Relaxed structures: amorphous SiO2/HfO2 with an oxide layer of 75% Cs and 25% Gd

Each slab has the added oxide between SiO2 below and HfO2 above. Learned potentials melted, quenched and relaxed it. DFT then relaxed only its middle, for up to 12 steps.

A slab (Cs6Gd2Hf24O102Si24), relaxed in r2SCAN:
158
Lattice="10.5 0 0 0 10.5 0 0 0 30" pbc="T T F"
O 4.05 3.231 5.118
O 6.595 4.036 5.19
O 1.349 4.02 5.37
O 7.47 6.649 5.381
O 6.12 1.372 5.527
O 5.039 7.69 5.536
O 3.249 5.728 5.601
Si 5.555 2.891 5.702
O 6.96 9.418 5.738
O 9.084 4.483 5.789
Si 2.902 4.169 5.85
Si 7.578 5.099 5.955
Si 6.583 7.89 6.017
O 8.576 0.774 6.209
Si 0.034 3.964 6.355
Si 3.808 7.034 6.365
Si 7.029 0.372 6.463
O 2.605 8.134 6.474
O 0.008 2.388 6.742
O 0.534 10.145 6.707
Si 9.966 0.881 7.019
O 5.448 2.96 7.309
O 2.979 3.756 7.442
Si 1.488 8.949 7.36
O 0.316 5.029 7.546
O 6.995 5.216 7.49
O 6.71 7.757 7.642
O 4.504 6.445 7.739
O 0.514 7.755 7.916
O 6.599 0.377 8.088
Si 6.077 6.374 8.208
Si 4.164 3.02 8.266
O 2.411 9.719 8.446
O 9.461 0.794 8.549
Si 0.559 6.25 8.557
O 3.743 1.508 8.674
O 1.992 6.029 9.277
Si 3.458 0.036 9.379
O 4.483 3.88 9.611
O 4.912 9.82 9.636
Si 6.431 10.449 9.621
O 9.892 6.249 9.692
O 5.966 6.131 9.782
O 7.844 9.628 9.908
Si 9.267 10.467 9.985
O 0.126 9.672 10.331
Cs 1.002 2.704 10.617
Si 5.022 5.072 10.594
O 2.595 0.126 10.747
O 6.46 1.203 10.671
Si 2.229 6.422 10.85
O 9.011 1.11 11.135
O 2.084 8.005 11.056
O 3.683 5.782 11.234
Si 9.848 5.902 11.285
O 8.886 4.565 11.391
Si 1.458 9.531 11.368
O 0.975 5.641 11.629
O 6.04 4.501 11.699
Si 7.557 1.248 11.919
Si 7.539 4.303 12.338
O 9.263 6.991 12.282
O 7.567 2.704 12.664
O 7.294 0.026 12.877
O 1.185 9.848 12.855
O 7.688 5.325 13.572
O 7.322 7.985 13.707
Si 8.445 6.84 13.755
O 5.016 9.345 13.808
Si 6.575 9.444 13.943
Cs 1.817 7.398 14.6
Cs 2.996 0.592 14.756
O 9.458 6.794 14.955
O 7.025 10.025 15.383
Cs 9.833 2.996 16.131
O 9.581 10.368 16.148
Cs 5.976 3.314 16.326
Si 8.042 10.165 16.672
Cs 5.029 8.137 16.834
O 1.056 5.131 17.032
Gd 9.874 6.498 17.219
O 1.575 8.746 17.227
O 7.559 1.062 17.374
O 8.187 5.079 17.405
O 1.649 1.343 17.491
O 7.95 8.725 17.468
Hf 0.469 10.287 17.596
Gd 2.291 5.047 18.865
O 9.381 10.409 19.019
O 3.584 3.07 19.06
O 6.42 3.197 19.053
O 6.418 6.674 19.104
O 3.678 6.821 19.063
O 1.008 6.92 19.086
O 3.82 10.143 19.139
O 8.968 3.113 19.19
Hf 7.644 4.915 19.338
O 8.952 6.722 19.3
Hf 2.6 1.322 19.39
Hf 7.598 1.481 19.424
O 6.649 10.132 19.386
Hf 7.56 8.328 19.528
O 1.341 10.129 19.463
Hf 2.348 8.371 19.55
O 0.942 1.751 20.506
O 0.796 4.79 20.487
Hf 4.956 3.246 20.66
Hf 4.966 6.601 20.681
Hf 10.331 6.638 20.741
Hf 5.1 10.166 20.744
Hf 10.121 3.202 20.788
O 6.126 4.909 20.843
Hf 10.296 10.197 20.794
O 6.103 1.506 20.872
O 6.09 8.336 20.974
O 3.632 4.94 21.127
O 0.895 8.385 21.071
O 8.867 8.579 21.109
O 3.615 1.385 21.169
O 8.874 1.365 21.173
O 8.832 4.937 21.157
O 3.586 8.423 21.17
O 4.747 3.181 22.827
O 9.996 3.183 22.821
O 4.744 6.679 22.82
O 9.994 6.681 22.815
O 4.749 10.185 22.826
O 9.998 10.186 22.819
O 2.216 3.182 23.021
O 7.465 3.179 23.019
O 2.213 6.682 23.009
O 7.464 6.681 23.009
O 2.219 10.184 23.02
O 7.466 10.18 23.017
Hf 3.333 1.434 23.311
Hf 8.582 1.431 23.304
Hf 3.33 4.934 23.304
Hf 8.58 4.931 23.298
Hf 3.33 8.431 23.302
Hf 8.58 8.431 23.296
Hf 0.741 3.182 24.41
Hf 5.994 3.18 24.412
Hf 0.741 6.681 24.401
Hf 5.993 6.679 24.404
Hf 0.744 10.181 24.407
Hf 5.995 10.178 24.411
O 1.887 1.432 24.834
O 4.696 1.434 24.79
O 7.139 1.428 24.83
O 9.945 1.434 24.781
O 1.886 4.934 24.828
O 4.694 4.934 24.782
O 7.138 4.932 24.826
O 9.943 4.937 24.777
O 1.888 8.429 24.826
O 4.696 8.43 24.776
O 7.14 8.427 24.826
O 9.945 8.432 24.772

A slab (Cs6Gd2Hf24O102Si24), relaxed in r2SCAN:
158
Lattice="10.5 0 0 0 10.5 0 0 0 30" pbc="T T F"
O 5.556 5.339 5.21
O 2.915 6.08 5.237
O 3.831 10.454 5.249
O 4.749 7.971 5.331
O 6.627 9.704 5.353
O 1.243 9.675 5.484
Si 4.431 6.442 5.715
O 7.293 3.114 5.762
O 9.223 9.119 5.752
Si 5.069 9.499 5.789
O 1.045 4.351 5.871
O 0.517 7.113 5.869
Si 2.395 0.167 6.048
O 1.891 1.73 6.102
Si 1.555 5.878 6.126
O 9.864 2.401 6.173
Si 6.113 4.17 6.208
Si 0.204 8.68 6.261
Si 7.862 9.688 6.43
Si 0.844 2.901 6.607
Si 8.362 2.306 6.739
O 4.822 3.277 6.681
O 8.015 0.734 6.919
O 4.457 6.346 7.329
O 5.171 9.845 7.388
O 6.718 4.893 7.547
O 2.683 10.059 7.534
O 7.599 8.615 7.645
O 1.917 5.953 7.707
O 0.293 8.938 7.868
O 8.348 3.036 8.21
O 0.941 3.118 8.22
Si 4.509 2.993 8.26
Si 3.371 5.82 8.392
Si 4.021 10.445 8.37
O 3.85 1.557 8.459
Si 7.117 3.914 8.791
O 3.652 4.265 8.81
O 5.888 2.919 9.126
Si 7.849 8.516 9.252
Si 0.263 8.22 9.369
O 9.23 7.724 9.473
O 3.578 6.838 9.608
Si 0.567 3.09 9.819
O 4.137 9.934 9.889
O 6.726 7.567 9.957
O 7.292 4.899 10.072
O 8.022 9.918 10.136
O 0.981 6.99 10.15
O 0.747 9.524 10.177
O 1.388 1.715 10.296
O 9.619 3.03 10.382
O 1.366 4.397 10.401
Si 6.752 6.208 10.848
Si 0.998 0.361 11.019
Si 1.137 5.742 11.241
Si 3.82 6.767 11.184
O 5.236 5.999 11.429
Si 3.823 9.83 11.474
Si 8.656 10.126 11.648
O 10.057 0.465 11.837
O 3.824 8.251 11.823
O 2.636 5.996 11.94
O 2.377 10.488 11.876
O 7.671 6.319 12.183
O 8.995 8.642 12.206
O 0.098 5.705 12.441
O 4.973 10.462 12.421
Cs 8.321 3.236 12.601
O 7.546 0.272 12.684
Si 8.041 7.639 13.074
O 6.592 8.421 13.225
Si 6.224 10.012 13.387
Cs 1.279 8.693 13.902
O 8.771 7.297 14.424
Cs 4.789 6.117 14.546
Gd 10.164 5.537 14.611
O 5.954 10.332 14.929
O 1.496 6.171 15.289
O 9.865 3.498 15.398
O 3.619 8.489 15.664
Cs 5.932 2.779 16.21
Cs 8.908 9.858 16.307
Cs 2.075 2.639 16.547
O 8.153 5.377 16.503
Hf 5.068 9.259 16.694
O 6.421 7.844 16.889
Gd 2.339 7.063 17.067
Hf 9.191 3.815 17.196
O 0.633 8.374 17.613
O 5.387 0.502 17.732
O 8.48 2.021 17.74
O 3.287 5.084 17.752
O 0.32 4.584 17.973
Hf 7.364 6.489 17.99
O 4.031 8.426 18.236
O 5.92 5.034 18.454
O 8.646 8.043 18.681
O 0.227 1.188 18.871
O 8.495 4.761 19.106
O 3.356 1.474 19.168
O 1.88 6.945 19.508
Hf 0.276 8.304 19.488
Hf 5.328 1.118 19.622
Hf 8.742 1.342 19.583
Hf 3.451 4.818 19.618
O 7.133 10.381 19.735
O 7.022 2.472 19.874
Hf 0.026 4.735 19.913
O 1.843 3.65 20.015
Hf 3.378 8.339 20.028
Hf 1.688 1.297 20.089
Hf 6.71 4.471 20.122
O 6.966 6.729 20.073
O 1.794 9.676 20.066
O 4.743 3.379 20.399
Hf 7.702 8.567 20.352
O 9.711 2.966 20.543
O 4.234 6.508 20.539
O 9.938 6.614 20.526
O 9.506 9.821 20.488
O 4.559 9.968 20.557
O 0.688 1.298 22.115
O 5.938 1.298 22.113
O 0.689 4.798 22.118
O 5.939 4.799 22.115
O 0.692 8.293 22.12
O 5.94 8.296 22.116
O 3.411 1.306 22.309
O 8.661 1.297 22.308
O 3.41 4.808 22.311
O 8.662 4.801 22.311
O 3.411 8.303 22.311
O 8.663 8.297 22.311
Hf 9.776 3.049 22.598
Hf 4.526 3.056 22.597
Hf 9.78 6.549 22.603
Hf 4.529 6.555 22.6
Hf 9.777 10.048 22.598
Hf 4.526 10.054 22.597
Hf 1.941 1.304 23.699
Hf 7.189 1.297 23.698
Hf 1.941 4.804 23.703
Hf 7.191 4.798 23.7
Hf 1.944 8.302 23.704
Hf 7.192 8.297 23.7
O 8.336 3.046 24.121
O 0.645 3.054 24.073
O 3.087 3.055 24.123
O 5.895 3.052 24.072
O 0.65 6.549 24.079
O 5.899 6.55 24.074
O 8.341 6.55 24.128
O 3.093 6.556 24.13
O 8.336 10.048 24.122
O 0.645 10.054 24.073
O 3.087 10.055 24.122
O 5.894 10.052 24.072

A slab (Cs6Gd2Hf24O102Si24), relaxed in r2SCAN:
158
Lattice="10.5 0 0 0 10.5 0 0 0 30" pbc="T T F"
O 7.792 6.409 5.217
O 9.318 0.576 5.331
O 5.131 6.697 5.325
O 4.4 3.028 5.407
O 6.5 4.325 5.37
O 0.735 9.336 5.355
O 9.634 3.344 5.501
O 1.735 3.892 5.593
O 2.828 7.731 5.614
O 7.236 1.981 5.656
O 10.344 5.91 5.708
Si 6.416 5.857 5.792
Si 8.843 1.992 5.991
Si 5.953 2.95 5.972
O 9.013 8.357 5.971
Si 0.259 4.372 6.112
Si 9.833 9.723 6.067
Si 9.035 6.769 6.173
Si 2.049 9.017 6.212
Si 3.193 3.701 6.321
O 2.794 10.474 6.32
Si 3.943 6.858 6.428
O 3.531 5.275 6.802
O 3.059 2.506 7.443
O 6.294 5.914 7.421
O 9.304 1.963 7.56
O 5.747 2.725 7.561
Si 2.815 0.906 7.672
O 0.318 4.396 7.739
O 8.743 6.346 7.745
O 4.352 7.884 7.664
O 1.593 8.544 7.695
O 9.842 10.011 7.667
Si 10.226 0.905 8.394
O 1.346 0.961 8.363
Si 7.461 5.685 8.523
O 3.918 0.04 8.558
O 7.516 4.09 8.84
Si 4.067 8.941 8.917
Si 6.391 2.914 9.081
O 1.441 6.347 9.137
Si 0.615 4.948 9.234
Si 1.407 7.96 9.171
O 7.053 6.651 9.744
O 7.038 1.596 9.795
O 9.962 1.17 9.929
O 1.415 3.729 9.887
O 2.782 8.493 9.861
O 0.081 8.556 9.862
O 5.286 8.635 9.96
O 5.279 3.535 10.107
O 9.914 5.329 10.287
O 4.554 6.039 10.472
Si 5.739 7.188 10.518
O 2.898 1.507 10.661
O 8.201 9.756 10.793
Si 2.155 2.813 10.992
Si 9.604 8.961 11.096
Si 7.42 0.737 11.185
Si 4.586 4.539 11.164
Si 10.172 1.174 11.516
O 3.148 3.983 11.69
Si 9.432 5.848 11.758
O 9.374 7.521 11.845
O 7.901 5.296 11.861
O 8.672 1.557 12.012
O 0.788 2.296 12.01
O 10.468 10.105 11.964
O 6.137 7.288 12.105
O 6.259 0.553 12.215
O 5.468 4.782 12.546
Cs 3.587 10.107 12.508
Si 6.687 5.875 12.754
O 10.178 5.288 13.079
Gd 0.347 3.197 14.242
O 7.192 6.092 14.244
Cs 2.572 6.401 14.283
Cs 7.958 9.543 14.342
Cs 6.184 2.568 14.503
O 10.319 7.632 15.048
O 2.204 3.583 15.116
Hf 9.08 6.129 15.089
O 9.851 1.545 15.242
O 9.902 4.464 15.74
O 2.153 9.257 16.299
O 7.305 0.855 16.678
O 8.504 6.31 16.885
Hf 0.484 8.29 16.884
Hf 9.302 1.091 17.029
O 4.03 1.36 17.164
Gd 2.581 3.176 17.198
O 9.585 9.632 17.193
O 0.65 6.419 17.562
Hf 9.835 4.898 17.812
O 1.237 1.375 17.863
Hf 2.685 10.389 17.855
O 9.1 2.851 18.001
Hf 5.913 1.14 18.087
O 6.26 3.007 18.47
O 3.925 4.261 18.57
O 0.95 3.839 18.688
O 1.351 8.915 18.706
O 4.507 9.677 18.672
Cs 6.479 6.926 18.95
O 8.569 5.031 19.329
O 7.619 0.951 19.414
Hf 8.024 3.217 19.74
O 4.889 1.377 19.913
O 2.385 0.524 20.002
Hf 0.978 2.273 20.007
Cs 2.181 6.077 20.045
Hf 4.618 3.301 20.098
O 10.214 0.59 20.223
Hf 1.025 9.553 20.511
Hf 4.426 10.085 20.634
O 9.768 3.004 20.886
O 2.717 3.082 20.881
O 9.643 8.785 20.95
O 6.381 9.429 20.923
Hf 8.324 10.38 20.888
O 6.404 3.497 20.991
O 2.889 8.748 21.023
O 1.056 1.658 22.586
O 4.553 1.659 22.586
O 8.055 1.659 22.587
O 1.056 6.909 22.578
O 4.557 6.91 22.578
O 8.058 6.91 22.579
O 1.056 4.185 22.776
O 4.553 4.185 22.773
O 8.055 4.186 22.775
O 1.056 9.437 22.776
O 4.561 9.438 22.775
O 8.059 9.439 22.772
Hf 2.804 3.067 23.068
Hf 6.304 3.07 23.065
Hf 9.805 3.07 23.067
Hf 2.808 8.322 23.058
Hf 6.309 8.322 23.059
Hf 9.806 8.321 23.061
Hf 1.057 0.405 24.169
Hf 4.559 0.405 24.169
Hf 8.058 0.406 24.169
Hf 1.057 5.657 24.163
Hf 4.555 5.658 24.161
Hf 8.056 5.658 24.163
O 2.804 1.698 24.544
O 6.301 1.702 24.542
O 9.808 1.7 24.542
O 2.805 6.95 24.531
O 6.306 6.953 24.533
O 9.809 6.951 24.535
O 2.807 4.508 24.593
O 6.304 4.512 24.587
O 9.805 4.51 24.59
O 2.809 9.756 24.588
O 6.311 9.758 24.591
O 9.805 9.757 24.593

A slab (Cs6Gd2Hf24O102Si24), relaxed in r2SCAN:
158
Lattice="10.5 0 0 0 10.5 0 0 0 30" pbc="T T F"
O 3.676 7.601 5.209
O 3.082 10.198 5.342
O 5.307 5.463 5.424
O 2.122 2.226 5.505
O 2.661 4.949 5.499
O 0.123 4.007 5.7
O 5.762 9.239 5.715
Si 3.829 6.07 5.806
O 0.396 0.261 5.933
O 7.292 7.121 5.949
Si 4.127 9.036 5.887
O 7.866 4.524 5.957
O 8.358 9.813 6.012
Si 1.979 0.696 6.081
O 8.884 2.026 6.058
Si 1.704 3.715 6.062
Si 6.698 5.622 6.304
Si 9.169 3.607 6.382
Si 7.172 8.71 6.381
Si 9.377 0.523 6.51
O 3.804 6.419 7.388
O 4.008 9.13 7.504
O 2.336 0.606 7.676
O 1.901 3.538 7.664
O 6.119 5.39 7.856
O 9.402 3.874 7.968
O 7.287 8.563 8.015
O 9.405 0.626 8.137
O 8.967 6.445 8.251
Si 3.455 10.267 8.5
Si 4.685 5.792 8.579
Si 9.754 5.168 8.872
O 0.86 5.498 8.925
Si 8.414 7.812 8.926
O 4.608 0.813 9.022
Si 2.083 4.362 9.038
O 3.7 4.612 9.059
O 9.409 8.969 9.4
Si 8.856 0.033 9.537
O 7.235 0.022 9.561
O 4.689 6.789 9.871
O 2.948 9.635 9.904
Si 5.873 0.715 10.063
O 7.607 7.253 10.244
O 9.382 4.941 10.406
O 6.413 2.17 10.466
O 1.936 3.7 10.514
O 6.578 4.77 10.795
O 9.43 0.678 10.871
Cs 0.789 7.875 11.139
O 5.215 10.308 11.261
Si 6.022 3.382 11.448
Si 7.136 6.199 11.377
Si 3.677 9.787 11.38
O 4.425 3.332 11.463
Si 4.361 6.787 11.485
Si 2.96 3.926 11.779
O 3.692 8.225 11.911
O 3.352 5.57 11.951
Si 9.635 4.985 12.052
O 5.828 6.775 12.198
O 2.824 0.281 12.287
O 8.333 5.993 12.444
Si 9.608 0.468 12.521
O 9.173 3.534 12.558
O 0.5 5.516 12.576
O 0.466 1.311 12.827
O 6.592 3.166 12.942
O 2.467 2.947 12.984
O 9.661 9.458 12.961
O 8.376 1.255 13.325
Si 2.008 1.353 13.29
Si 8.099 2.864 13.558
Cs 1.919 7.715 14.528
Cs 8.195 7.884 14.69
O 2.261 0.884 14.774
O 8.174 3.373 15.064
Cs 5.672 0.678 15.748
Cs 2.654 4.329 15.871
Cs 9.445 0.648 16.18
O 0.064 6.318 16.32
Gd 9.223 4.683 16.646
O 3.865 8.767 16.592
O 0.666 9.028 16.745
O 0.232 3.193 16.936
Gd 2.402 10.483 16.917
O 3.63 1.907 17.208
Hf 0.32 7.485 17.91
O 2.256 6.649 18.188
O 8.82 6.535 18.274
O 5.772 6.672 18.433
Hf 4.005 7.908 18.378
O 8.991 9.089 18.626
O 5.952 1.456 18.666
O 8.987 3.984 18.729
O 5.749 9.198 18.695
O 2.292 3.884 18.797
O 5.791 3.942 18.768
O 2.511 9.212 18.768
O 1.477 1.16 18.92
Hf 4.129 2.706 18.904
Hf 0.451 2.852 18.852
O 9.284 1.514 19.049
Hf 7.349 7.876 19.038
Hf 7.464 2.608 19.371
O 0.373 6.491 19.927
Hf 2.221 5.469 20.062
Hf 5.653 0.05 20.215
O 3.912 1.243 20.224
Hf 5.601 5.408 20.183
Hf 9.159 5.424 20.203
O 3.905 6.563 20.161
Hf 9.092 10.36 20.203
Hf 2.3 10.403 20.29
O 7.417 6.515 20.488
O 0.341 3.992 20.625
O 7.407 1.16 20.688
O 3.992 4.08 20.685
O 7.411 9.179 20.681
O 0.411 9.623 20.71
O 7.436 4.022 20.766
O 4.027 9.304 20.774
O 2.181 10.481 22.347
O 5.681 10.484 22.341
O 9.172 10.483 22.343
O 2.183 5.233 22.351
O 5.686 5.236 22.353
O 9.175 5.234 22.355
O 2.186 2.704 22.54
O 5.683 2.707 22.545
O 9.181 2.708 22.543
O 2.185 7.954 22.543
O 5.687 7.953 22.546
O 9.184 7.954 22.543
Hf 0.434 3.821 22.832
Hf 3.934 3.82 22.834
Hf 7.432 3.824 22.837
Hf 0.433 9.069 22.828
Hf 3.937 9.068 22.827
Hf 7.434 9.07 22.827
Hf 2.184 1.231 23.93
Hf 5.682 1.23 23.93
Hf 9.18 1.233 23.929
Hf 2.185 6.484 23.935
Hf 5.686 6.483 23.939
Hf 9.183 6.484 23.939
O 0.435 5.187 24.307
O 3.934 5.186 24.309
O 7.431 5.187 24.317
O 0.426 10.436 24.3
O 3.936 10.434 24.3
O 7.429 10.437 24.301
O 0.435 2.377 24.352
O 3.931 2.376 24.359
O 7.432 2.379 24.359
O 0.434 7.63 24.357
O 3.935 7.628 24.357
O 7.437 7.632 24.361

A slab (Cs6Gd2Hf24O102Si24), relaxed in r2SCAN:
158
Lattice="10.5 0 0 0 10.5 0 0 0 30" pbc="T T F"
O 2.317 4.683 5.122
O 4.77 3.497 5.316
O 10.159 4.002 5.285
O 4.715 6.122 5.393
O 7.372 3.883 5.675
Si 3.841 4.795 5.715
O 1.594 2.268 5.896
Si 1.159 3.825 5.911
O 6.919 7.622 5.927
O 6.469 1.469 6.148
Si 6.066 3.047 6.199
Si 8.874 3.632 6.236
O 2.811 0.039 6.268
O 8.157 9.908 6.269
Si 5.41 7.195 6.403
O 8.982 2.022 6.53
O 4.389 8.449 6.471
O 9.612 7.793 6.683
Si 7.846 0.887 6.825
Si 8.081 8.376 6.81
Si 2.26 1.358 7.045
Si 3.17 9.232 7.162
O 3.602 4.779 7.314
O 1.856 8.238 7.328
O 1.033 4.197 7.498
O 8.996 4.578 7.559
O 5.712 3.369 7.771
Si 0.318 7.854 7.804
O 3.384 2.216 7.857
O 5.585 6.609 7.918
O 1.217 0.791 8.148
Si 4.162 3.597 8.256
O 7.768 0.681 8.411
Si 10.361 4.846 8.412
O 7.567 8.204 8.37
O 3.718 9.927 8.538
O 0.245 6.421 8.578
O 10.392 9.069 8.78
Si 6.381 7.399 9.1
Si 0.877 10.23 9.374
O 3.859 4.22 9.694
O 5.609 8.615 9.753
Si 4.702 9.917 9.849
Si 7.284 1.155 9.859
O 9.919 4.284 9.884
O 5.705 0.715 10.019
O 7.618 2.739 9.996
O 1.828 9.146 10.119
O 6.91 6.514 10.334
O 0.197 0.693 10.449
O 3.386 6.944 10.702
Si 8.755 3.584 10.816
O 8.2 0.44 11.017
Si 3.589 5.262 10.994
O 3.935 9.623 11.242
Si 2.775 8.404 11.27
Cs 9.742 7.631 11.494
O 5.127 5.053 11.611
Si 9.673 0.934 11.686
O 7.917 4.665 11.69
Si 6.6 5.647 11.711
O 9.498 2.559 11.834
O 2.451 4.718 11.9
O 1.939 8.324 12.609
Cs 6.579 9.535 12.918
O 10.078 0.161 12.996
O 6.668 6.477 13.091
Cs 3.977 2.755 13.673
Cs 1.119 5.8 14.12
O 3.848 10.135 14.214
Gd 1.588 10.091 14.277
O 4.928 7.775 14.573
Si 6.013 6.536 14.686
O 5.275 5.176 15.135
Si 4.554 9.225 15.318
O 1.847 1.356 15.45
O 7.362 7.04 15.46
O 2.52 4.161 15.849
O 5.992 9.742 15.902
O 1.094 8.789 15.977
Cs 7.946 1.759 16.091
O 2.58 6.625 16.541
O 3.613 9.075 16.62
Hf 1.991 2.597 16.932
Hf 3.977 5.174 16.858
Si 2.311 8.159 16.893
Hf 7.052 8.381 16.925
O 8.718 9.32 16.965
O 10.47 2.641 17.233
O 5.329 6.82 17.27
O 4.145 3.157 17.529
Cs 10.039 6.034 17.616
Gd 0.014 9.838 18.206
O 1.816 8.353 18.426
O 1.732 1.29 18.699
O 6.906 1.578 18.683
O 1.449 4.091 18.707
O 7.055 7.897 18.856
O 3.708 5.495 18.97
O 6.275 4.646 19.053
Hf 0.088 2.595 19.243
Hf 5.29 2.649 19.17
Hf 5.404 6.64 19.275
O 9.581 0.848 19.486
O 4.441 0.864 19.597
O 9.877 8.612 19.785
O 8.96 3.234 20.104
O 4.186 7.97 20.072
O 8.925 6.12 20.196
Hf 2.475 4.586 20.324
Hf 7.828 1.19 20.378
Hf 2.336 8.133 20.42
Hf 2.791 1.232 20.468
O 3.812 3.122 20.506
Hf 7.675 4.677 20.523
Hf 8.217 8.009 20.514
O 1.314 2.833 20.944
O 1.591 6.349 20.93
O 7.187 9.871 20.905
O 1.758 9.973 20.915
O 6.569 2.796 20.989
O 6.524 6.439 21.019
O 2.662 1.138 22.597
O 7.913 1.131 22.605
O 2.66 4.639 22.601
O 7.911 4.636 22.605
O 2.656 8.147 22.599
O 7.908 8.136 22.603
O 0.136 1.139 22.792
O 5.387 1.137 22.798
O 0.135 4.64 22.793
O 5.387 4.638 22.799
O 0.131 8.14 22.793
O 5.383 8.138 22.796
Hf 1.252 2.889 23.082
Hf 6.503 2.887 23.091
Hf 1.249 6.391 23.084
Hf 6.499 6.39 23.089
Hf 1.252 9.889 23.081
Hf 6.501 9.887 23.088
Hf 3.915 1.136 24.183
Hf 9.17 1.135 24.184
Hf 3.915 4.637 24.185
Hf 9.167 4.636 24.186
Hf 3.912 8.139 24.184
Hf 9.165 8.138 24.185
O 2.624 2.89 24.554
O 5.064 2.887 24.611
O 7.876 2.889 24.56
O 10.316 2.886 24.606
O 2.62 6.393 24.555
O 5.061 6.388 24.611
O 7.874 6.39 24.559
O 10.314 6.388 24.608
O 2.623 9.894 24.555
O 5.063 9.886 24.611
O 7.874 9.887 24.561
O 10.316 9.888 24.608

A slab (Cs6Gd2Hf24O102Si24), relaxed in r2SCAN:
158
Lattice="10.5 0 0 0 10.5 0 0 0 30" pbc="T T F"
O 1.498 8.148 5.065
O 4.139 8.991 5.195
O 9.318 9.075 5.167
O 6.758 9.815 5.434
O 3.448 6.298 5.485
Si 2.994 7.885 5.668
Si 0.307 8.926 5.856
O 0.81 10.486 5.959
Si 5.265 9.789 6.121
Si 8.231 9.89 6.093
O 5.073 0.924 6.295
O 8.931 0.849 6.485
O 4.364 3.748 6.526
O 0.397 2.699 6.737
Si 3.603 5.219 6.746
Si 0.012 1.104 6.848
Si 4.455 2.186 7.132
O 2.082 4.79 7.176
O 2.952 1.601 7.331
O 2.825 8.132 7.276
O 10.45 8.149 7.275
O 5.263 8.869 7.498
O 8.076 9.159 7.526
Si 1.056 3.74 7.846
O 4.382 6.175 7.854
O 8.307 6.559 7.945
Si 4.171 7.804 8.134
Si 9.045 8.014 8.104
O 0.596 0.721 8.346
O 5.297 2.321 8.531
O 6.665 4.502 8.646
Si 2.056 1.378 8.664
O 10.365 4.466 8.653
O 1.788 2.935 9.043
Si 7.565 5.78 9.195
Si 6.128 3.285 9.582
O 3.521 7.911 9.623
O 9.34 8.355 9.623
O 2.935 0.788 9.868
O 6.327 6.577 9.981
Gd 6.228 0.181 10.244
Si 10.389 5.04 10.198
O 8.82 5.59 10.234
O 7.012 2.163 10.303
O 1.296 6.012 10.284
O 5.22 4.167 10.582
Si 2.616 6.985 10.715
Si 5.431 5.695 11.104
Si 9.149 8.983 11.096
O 10.114 10.29 11.234
O 7.627 9.456 11.312
O 10.376 3.937 11.386
O 3.901 6.207 11.364
Si 3.265 1.135 11.481
O 4.684 0.366 11.652
O 1.944 8.056 11.732
O 3.353 2.695 11.896
O 9.757 7.817 12.092
O 1.967 0.565 12.246
O 6.421 5.715 12.381
Si 0.411 0.365 12.537
Si 9.784 3.396 12.841
Si 0.725 7.966 12.832
O 10.138 1.756 12.956
O 8.151 3.63 12.989
O 5.387 3.607 13.334
Si 3.772 3.177 13.45
Si 6.752 4.509 13.495
O 0.495 9.484 13.516
O 1.061 6.68 13.739
O 2.768 4.471 13.817
O 0.096 4.246 13.951
Cs 6.53 0.921 14.13
O 3.784 1.931 14.405
Si 1.386 5.147 14.435
Cs 8.007 7.645 14.672
O 6.965 5.078 14.929
Cs 2.395 10.254 15.688
O 1.479 5.447 15.995
O 0.917 1.974 16.264
O 9.461 6.761 16.925
Cs 4.467 6.778 17.074
Cs 4.526 2.383 17.177
Cs 7.913 3.582 17.195
O 1.288 8.068 17.743
Hf 0.659 6.135 17.767
O 6.899 8.819 17.785
Hf 0.964 2.296 18.084
Hf 8.207 7.512 18.321
O 10.368 4.117 18.382
O 2.536 3.554 18.481
O 6.886 6.045 18.525
O 2.253 0.74 18.713
O 10.193 0.756 18.78
O 6.189 1.138 19.191
O 2.402 6.044 19.249
Hf 0.997 9.417 19.159
O 9.549 8.827 19.385
O 9.823 6.23 19.465
O 6.089 3.978 19.921
O 2.936 9.19 19.917
Gd 6.25 9.489 19.935
O 4.953 7.55 20.162
Hf 2.632 4.12 20.324
Hf 9.82 4.27 20.354
Hf 6.269 5.937 20.424
O 7.602 7.695 20.41
O 0.783 2.72 20.46
O 8.489 2.716 20.48
Hf 2.901 0.712 20.635
O 3.922 2.507 20.625
Hf 9.626 1.095 20.65
Hf 6.057 2.236 20.715
Hf 2.993 7.276 20.696
O 1.008 7.965 20.796
Hf 9.586 7.493 20.959
O 8.023 0.013 21.205
O 0.954 0.095 21.154
O 4.192 5.329 21.16
O 8.186 5.329 21.235
O 4.684 0.073 21.255
O 0.996 5.113 21.251
O 2.741 1.317 22.806
O 6.261 1.319 22.811
O 9.756 1.325 22.812
O 2.757 6.57 22.81
O 6.239 6.573 22.812
O 9.758 6.574 22.807
O 2.75 4.041 22.993
O 6.246 4.047 22.999
O 9.752 4.051 23.009
O 2.754 9.293 23.001
O 6.258 9.297 23.009
O 9.756 9.297 22.999
Hf 1.004 5.164 23.29
Hf 4.496 5.166 23.294
Hf 7.999 5.162 23.292
Hf 1.005 10.415 23.292
Hf 4.504 10.408 23.291
Hf 8.008 10.416 23.298
Hf 2.748 2.577 24.388
Hf 6.249 2.58 24.39
Hf 9.752 2.578 24.395
Hf 2.753 7.827 24.394
Hf 6.253 7.826 24.396
Hf 9.756 7.83 24.39
O 1 1.286 24.767
O 4.499 1.286 24.754
O 8.006 1.288 24.769
O 1.006 3.729 24.818
O 4.496 3.727 24.818
O 7.994 3.728 24.817
O 1.006 6.537 24.762
O 4.498 6.535 24.772
O 8.001 6.537 24.758
O 1.003 8.979 24.82
O 4.503 8.977 24.821
O 8.008 8.977 24.821
